Relaxed point defects in TaRu7 (P-6m2)

Each is one defect in a periodic cell, named by the atoms that it adds and removes. Nearby atoms may have rearranged, and its site needn't be the most stable one. Unless it was free, the lattice is the bulk crystal's, which may come from another functional.

One Ta vacancy (Ru42Ta5), relaxed in r2SCAN:
47
Lattice="8.1999 4.7342 0 -8.1999 4.7342 0 2.7333 4.7342 8.6611" pbc="T T T"
Ru -1.327 2.341 0.009
Ru -4.149 2.395 0
Ru 4.149 2.395 0
Ru -5.508 4.713 0.009
Ta -2.733 4.734 0.016
Ru 0 4.678 0
Ru -1.364 7.148 0.009
Ru 2.731 3.106 2.143
Ru 4.145 5.546 2.143
Ru 6.894 5.489 2.116
Ru 1.324 5.551 2.143
Ru -0.001 7.96 2.116
Ru 1.307 10.222 2.116
Ru 0 3.159 2.165
Ru -4.139 5.546 2.16
Ru -1.328 5.546 2.16
Ru 5.467 7.845 2.16
Ru -2.736 7.889 2.165
Ru 2.736 7.889 2.165
Ta 2.733 4.734 4.201
Ru 1.355 2.374 4.331
Ta -2.733 4.734 4.331
Ru -1.385 7.128 4.296
Ru 1.378 7.108 4.331
Ru 6.866 7.104 4.296
Ru 2.719 9.439 4.296
Ru -2.733 9.455 4.331
Ru 0.014 4.705 4.365
Ru -4.082 7.128 4.365
Ru 4.068 7.104 4.365
Ta 0 9.468 4.46
Ru -1.328 5.546 6.501
Ru 1.427 5.488 6.545
Ru 4.039 5.489 6.545
Ru 0.003 7.84 6.518
Ru 5.467 7.845 6.501
Ru -2.731 7.889 6.497
Ru 2.733 7.894 6.497
Ru 8.197 7.889 6.497
Ru -5.466 7.96 6.545
Ru -1.412 10.28 6.518
Ru 1.409 10.285 6.518
Ru 4.061 10.28 6.501
Ta 5.467 9.468 8.645
Ru 4.061 7.076 8.652
Ru 8.242 9.447 8.652
Ru 4.097 11.882 8.652
